Relaxed surfaces of Fe12V6Ga5Ge (Cmmm)

Miller indices refer to the conventional cell with roughly a = 5.8 Å, b = 17.5 Å, c = 5.7 Å. A slab's termination, or an adsorbate's site, needn't be the most stable one. Unless it was free, the lattice is the bulk crystal's, which may come from another functional.

A (010) slab (24 Fe, 10 Ga, 2 Ge and 12 V atoms, net moment 0.2 μB), relaxed in r2SCAN with the first 24 atoms held:
48
Lattice="5.7239 0 0 0 5.7543 0 0 0 30.7821" pbc="T T F"
Ga 0 0 11.694
V 2.862 0 11.721
Ga 2.862 2.877 11.739
V 0 2.877 11.76
Fe 1.443 1.439 13.169
Fe 4.281 1.439 13.169
Fe 1.443 4.316 13.169
Fe 4.281 4.316 13.169
V 0 0 14.579
Ga 2.862 0 14.6
Ga 0 2.877 14.645
V 2.862 2.877 14.618
Fe 1.408 1.406 16.137
Fe 4.316 1.406 16.137
Fe 1.408 4.348 16.137
Fe 4.316 4.348 16.137
V 0 0 17.598
Ge 2.862 0 17.598
V 0 2.877 17.598
Ga 2.862 2.877 17.598
Fe 1.408 1.406 19.059
Fe 4.316 1.406 19.059
Fe 1.408 4.348 19.059
Fe 4.316 4.348 19.059
Fe 1.247 1.392 7.27
Fe 4.477 1.392 7.27
Fe 1.247 4.363 7.271
Fe 4.477 4.363 7.271
Ge 2.862 2.877 8.585
Ga 2.862 0 8.749
V 0 2.877 8.703
V 0 0 8.863
Fe 1.434 1.496 10.2
Fe 4.29 1.496 10.2
Fe 1.434 4.259 10.2
Fe 4.29 4.259 10.2
Ga 0 2.876 20.542
Ga 2.862 0.002 20.602
V 2.862 2.862 20.556
V 0 5.744 20.58
Fe 1.428 1.461 22.055
Fe 4.296 1.461 22.055
Fe 1.438 4.314 22.053
Fe 4.286 4.314 22.053
V 0 2.821 23.372
V 2.862 5.658 23.394
Ga 2.862 2.858 23.529
Ga 0 5.744 23.516

A (001) slab (48 Fe, 20 Ga, 4 Ge and 24 V atoms, net moment 0.1 μB), relaxed in r2SCAN with the first 36 atoms held:
96
Lattice="5.7543 0 0 0 17.7145 0 0 0 26.0078" pbc="T T F"
Ge 0 0 11.584
Ga 2.877 0 11.584
Ga 0 2.998 11.584
V 2.877 2.98 11.584
V 0 5.877 11.584
Ga 2.877 5.859 11.584
Ga 0 8.857 11.584
Ge 2.877 8.857 11.584
V 0 11.837 11.584
Ga 2.877 11.855 11.584
Ga 0 14.717 11.584
V 2.877 14.734 11.584
Fe 1.406 1.461 13.039
Fe 4.348 1.461 13.039
Fe 1.439 4.429 13.004
Fe 4.316 4.429 13.004
Fe 1.471 7.396 13.039
Fe 4.283 7.396 13.039
Fe 1.471 10.318 13.039
Fe 4.283 10.318 13.039
Fe 1.439 13.286 13.004
Fe 4.316 13.286 13.004
Fe 1.406 16.254 13.039
Fe 4.348 16.254 13.039
V 0 0 14.446
V 2.877 0 14.446
V 0 3.019 14.446
Ga 2.877 2.953 14.446
V 2.877 5.838 14.446
Ga 0 5.904 14.446
V 0 8.857 14.446
V 2.877 8.857 14.446
Ga 0 11.81 14.446
V 2.877 11.876 14.446
V 0 14.695 14.446
Ga 2.877 14.761 14.446
Fe 1.439 4.429 7.22
Fe 4.316 4.429 7.216
Fe 1.302 1.397 7.342
Fe 4.401 1.364 7.317
Fe 1.575 7.46 7.342
Fe 4.231 7.493 7.317
Fe 1.472 10.14 7.338
Fe 4.301 10.085 7.323
Fe 1.405 16.432 7.338
Fe 4.331 16.487 7.323
Ga 5.726 11.846 8.597
Ga 2.906 14.725 8.597
Ga 2.88 2.928 8.679
V 0.001 3.056 8.728
V 2.876 5.801 8.728
Ga 5.752 5.93 8.679
V 2.87 0.023 8.779
V 5.744 0.007 8.77
V 0.007 8.834 8.779
V 2.887 8.85 8.77
V 2.832 11.82 8.755
V 0.045 14.752 8.755
Fe 1.439 4.429 10.144
Fe 4.316 4.429 10.147
Fe 1.474 10.368 10.125
Fe 4.285 10.353 10.137
Fe 1.439 13.286 10.093
Fe 4.316 13.286 10.108
Fe 1.403 16.204 10.125
Fe 4.346 16.219 10.137
Fe 1.411 1.486 10.158
Fe 4.338 1.485 10.151
Fe 1.466 7.371 10.158
Fe 4.293 7.372 10.151
Fe 1.388 1.469 15.857
Fe 4.324 1.503 15.922
Fe 1.439 4.429 15.885
Fe 1.49 7.389 15.857
Fe 4.308 7.355 15.922
Fe 1.484 10.324 15.901
Fe 4.272 10.299 15.883
Fe 1.439 13.286 15.927
Fe 4.316 13.286 15.904
Fe 1.393 16.248 15.901
Fe 4.36 16.272 15.883
Fe 4.316 4.429 15.952
Ga 2.857 0.004 17.228
Ga 0.02 8.854 17.228
Ga 0.058 2.995 17.332
V 2.971 3.027 17.266
V 5.66 5.83 17.266
Ga 2.819 5.862 17.332
V 0.038 11.896 17.256
V 2.839 14.676 17.256
Ga 2.909 11.747 17.376
Ga 5.722 14.825 17.376
Ge 5.75 0.085 17.462
Ge 2.881 8.772 17.462
Fe 1.439 13.286 18.648
Fe 4.316 13.286 18.718

A (110) slab (48 Fe, 20 Ga, 4 Ge and 24 V atoms), relaxed in r2SCAN with the first 32 atoms held:
96
Lattice="5.7239 0 0 0 18.6257 0 0 0 24.5932" pbc="T T F"
Fe 1.408 3.601 10.902
Fe 4.316 3.601 10.902
V 0 8.219 10.949
Ga 2.862 8.239 10.943
Fe 1.408 12.914 10.902
Fe 4.316 12.914 10.902
V 0 17.532 10.949
Ga 2.862 17.552 10.943
Fe 1.408 0.823 11.805
Fe 4.316 0.823 11.805
Ga 0 5.475 11.84
V 2.862 5.501 11.832
Fe 1.408 10.136 11.805
Fe 4.316 10.136 11.805
Ga 0 14.788 11.84
V 2.862 14.814 11.832
V 0 2.667 12.753
Ga 2.862 2.667 12.753
Fe 1.443 7.323 12.753
Fe 4.281 7.323 12.753
V 0 11.979 12.753
Ga 2.862 11.979 12.753
Fe 1.443 16.636 12.753
Fe 4.281 16.636 12.753
Fe 1.408 4.51 13.701
Fe 4.316 4.51 13.701
V 2.862 9.145 13.674
Ga 0 9.171 13.665
Fe 1.408 13.823 13.701
Fe 4.316 13.823 13.701
Ga 0 18.484 13.665
V 2.862 18.458 13.674
V 0 0.765 7.242
Ga 2.862 0.829 7.179
V 0 10.078 7.242
Ga 2.862 10.142 7.179
Fe 1.366 5.24 7.251
Fe 4.358 5.24 7.251
Fe 1.366 14.553 7.251
Fe 4.358 14.553 7.251
Ga 0 7.282 8.047
Ga 0 16.595 8.047
Fe 1.324 2.736 8.105
Fe 4.4 2.736 8.105
Fe 1.324 12.048 8.105
Fe 4.4 12.048 8.105
V 2.862 7.292 8.231
V 2.862 16.605 8.231
Ga 2.862 4.584 9.116
Fe 1.387 9.208 9.054
Fe 4.336 9.208 9.054
Ga 2.862 13.897 9.116
Fe 1.387 18.521 9.054
Fe 4.336 18.521 9.054
V 0 4.656 9.153
V 0 13.969 9.153
V 0 1.788 9.982
Ge 2.862 1.752 9.956
Fe 1.458 6.457 9.991
Fe 4.266 6.457 9.991
V 0 11.101 9.982
Ge 2.862 11.065 9.956
Fe 1.458 15.77 9.991
Fe 4.266 15.77 9.991
V 0 6.41 14.521
Ga 2.862 6.398 14.55
V 0 15.723 14.521
Ga 2.862 15.711 14.55
Fe 1.419 1.692 14.651
Fe 4.305 1.692 14.651
Fe 1.419 11.005 14.651
Fe 4.305 11.005 14.651
V 0 3.595 15.546
Ge 2.862 3.601 15.545
Fe 1.473 8.237 15.529
Fe 4.251 8.237 15.529
V 0 12.908 15.546
Ge 2.862 12.914 15.545
Fe 1.473 17.55 15.529
Fe 4.251 17.55 15.529
V 0 0.712 16.393
V 0 10.025 16.393
Fe 1.361 5.415 16.482
Fe 4.363 5.415 16.482
Fe 1.361 14.728 16.482
Fe 4.363 14.728 16.482
Ga 2.862 0.779 16.604
Ga 2.862 10.092 16.604
Fe 1.288 2.777 17.326
Fe 4.436 2.777 17.326
V 2.862 7.35 17.304
Fe 1.288 12.089 17.326
Fe 4.436 12.089 17.326
V 2.862 16.663 17.304
Ga 0 7.349 17.381
Ga 0 16.662 17.381

A (011) slab (48 Fe, 20 Ga, 4 Ge and 24 V atoms, net moment 0.4 μB), relaxed in r2SCAN with the first 48 atoms held:
96
Lattice="5.7543 0 0 0 18.6163 0 0 0 26.3258" pbc="T T F"
V 2.877 2.036 10.864
Ga 0 2.098 10.884
Fe 1.471 6.731 10.902
Fe 4.283 6.731 10.902
Ga 0 11.364 10.87
V 2.877 11.381 10.876
Fe 1.406 16.054 10.858
Fe 4.348 16.054 10.858
Fe 1.439 0.251 11.803
Fe 4.316 0.251 11.803
V 0 4.908 11.792
V 2.877 4.908 11.792
Fe 1.439 9.566 11.781
Fe 4.316 9.566 11.781
Ge 0 14.217 11.792
Ga 2.877 14.217 11.792
Fe 1.471 3.085 12.683
Fe 4.283 3.085 12.683
Ga 0 7.719 12.7
V 2.877 7.781 12.72
Fe 1.406 12.379 12.727
Fe 4.348 12.379 12.727
Ga 0 17.069 12.714
V 2.877 17.052 12.708
V 0 1.193 13.599
Ga 2.877 1.176 13.594
Fe 1.471 5.865 13.581
Fe 4.283 5.865 13.581
V 0 10.464 13.587
Ga 2.877 10.526 13.607
Fe 1.406 15.159 13.625
Fe 4.348 15.159 13.625
Ga 0 4.028 14.515
Ge 2.877 4.028 14.515
Fe 1.439 8.679 14.526
Fe 4.316 8.679 14.526
V 0 13.337 14.515
V 2.877 13.337 14.515
Fe 1.439 17.994 14.504
Fe 4.316 17.994 14.504
Fe 1.471 2.191 15.45
Fe 4.283 2.191 15.45
V 0 6.864 15.432
Ga 2.877 6.881 15.437
Fe 1.406 11.514 15.406
Fe 4.348 11.514 15.406
Ga 2.877 16.147 15.423
V 0 16.209 15.444
Fe 1.423 14.421 7.346
Fe 4.339 14.351 7.336
Ga 2.825 12.379 8.04
Fe 1.364 16.868 8.161
Fe 4.459 16.912 8.208
V 5.667 12.355 8.258
Fe 4.304 1.223 8.957
Fe 1.459 1.251 8.957
Fe 1.479 10.458 9.025
Fe 4.262 10.496 9.005
Ge 2.868 5.71 9.091
V 0.012 15.107 9.104
V 2.882 15.135 9.125
Ga 0 5.776 9.229
Fe 1.486 3.827 9.893
Fe 4.27 3.828 9.88
Ga 2.887 8.585 9.916
V 0.024 8.696 10.038
Fe 4.345 13.25 9.953
Fe 1.417 13.263 9.987
Ga 2.869 17.931 9.955
V 5.753 18.025 10.02
V 2.866 0.29 16.298
Ga 0.017 0.351 16.343
Fe 4.292 4.985 16.319
V 2.896 9.555 16.276
Fe 4.362 14.312 16.308
Fe 1.473 4.997 16.355
Ga 0.009 9.662 16.385
Fe 1.427 14.305 16.373
Ga 2.898 12.475 17.145
V 0.006 3.129 17.197
V 2.89 3.167 17.19
Fe 1.388 7.758 17.302
Fe 4.359 7.791 17.278
Ge 5.732 12.471 17.346
Fe 1.472 17.067 17.255
Fe 4.339 17.153 17.252
V 2.8 5.898 18.047
Fe 1.53 1.406 18.185
Fe 4.306 1.352 18.216
Ga 5.686 15.289 18.184
V 2.762 15.354 18.174
Ga 5.695 5.87 18.263
Fe 4.263 3.834 18.966
Fe 1.465 3.933 18.985
V 5.612 17.952 18.985
Ga 2.837 18.06 19.049
